Relaxed structures: In0.5Al0.0625Ga0.4375As/In0.6875Al0.3125P on InP(001)

Each layer is strained to the substrate's lattice, and an alloy is one quasirandom cell.

A superlattice of the two layers (Al7As24Ga9In32P24), relaxed in r2SCAN:
96
Lattice="8.3226 0 0 0 8.3226 0 0 0 34.3386" pbc="T T T"
In 0.028 4.172 0.73
Ga 4.136 4.176 0.731
In 0.033 8.308 0.781
In 4.135 8.31 0.797
As 6.136 4.16 2.133
As 2.189 4.242 2.23
As 6.25 0.006 2.289
As 2.08 8.231 2.386
Ga 2.123 6.191 3.734
In 2.116 2.122 3.771
In 6.2 2.132 3.766
In 6.21 6.195 3.755
As 0.114 6.13 5.142
As 8.32 2.189 5.27
As 4.054 6.235 5.254
As 4.158 2.077 5.381
Ga 0.04 4.198 6.636
Ga 4.132 4.191 6.648
In 0.032 8.285 6.646
Ga 4.121 8.284 6.664
As 6.248 4.273 7.931
As 2.086 4.165 8.036
As 6.135 8.217 8.052
As 2.182 0.003 8.157
Ga 2.121 2.128 9.448
In 6.212 2.126 9.439
Ga 2.115 6.202 9.435
Al 6.211 6.201 9.425
As -0.001 6.222 10.703
As 0.113 2.097 10.827
As 4.162 6.12 10.816
As 4.055 2.203 10.939
In 0.05 8.277 12.297
In 4.124 8.284 12.294
In 0.038 4.205 12.361
Ga 4.117 4.208 12.356
As 6.131 4.168 13.75
As 6.246 0.002 13.77
As 2.188 4.28 13.88
As 2.089 8.205 13.904
In 2.12 2.077 15.315
In 6.196 2.08 15.314
In 6.206 6.251 15.322
Ga 2.128 6.25 15.359
As 0.094 6.235 16.728
As 8.321 2.088 16.801
As 4.157 1.968 16.924
As 4.077 6.353 16.853
In 0.02 4.18 18.318
In 4.141 4.176 18.304
In 0.019 8.305 18.326
Al 4.14 8.309 18.352
P 6.238 4.164 19.718
P 2.191 8.322 19.724
P 6.131 8.312 19.671
P 2.085 4.159 19.772
In 2.118 2.079 21.211
In 6.201 2.079 21.166
In 2.121 6.24 21.205
In 6.203 6.239 21.153
P 8.309 2.072 22.597
P 8.3 6.249 22.564
P 4.172 2.184 22.718
P 4.187 6.135 22.686
Al 4.182 4.179 24.045
In 8.293 4.178 24.037
In 4.186 8.305 24.032
In 8.291 8.305 24.029
P 2.188 4.265 25.363
P 2.077 8.219 25.421
P 6.239 -0.001 25.519
P 6.125 4.162 25.458
In 2.116 2.086 26.714
Al 6.206 2.079 26.718
Al 2.113 6.241 26.71
Al 6.209 6.243 26.714
P 8.319 6.228 27.884
P 8.217 2.091 27.971
P 4.165 6.343 28
P 4.268 1.98 28.088
In 4.187 4.182 29.39
In 8.294 4.182 29.391
Al 4.183 8.305 29.393
In 8.295 8.301 29.387
P 2.191 0 30.711
P 2.08 4.159 30.787
P 6.124 8.309 30.779
P 6.24 4.169 30.859
In 2.116 2.068 32.214
In 2.119 6.253 32.209
In 6.202 2.066 32.274
In 6.204 6.254 32.274
P 0.018 6.266 33.631
P 0.024 2.054 33.651
P 4.141 6.158 33.749
P 4.131 2.166 33.769
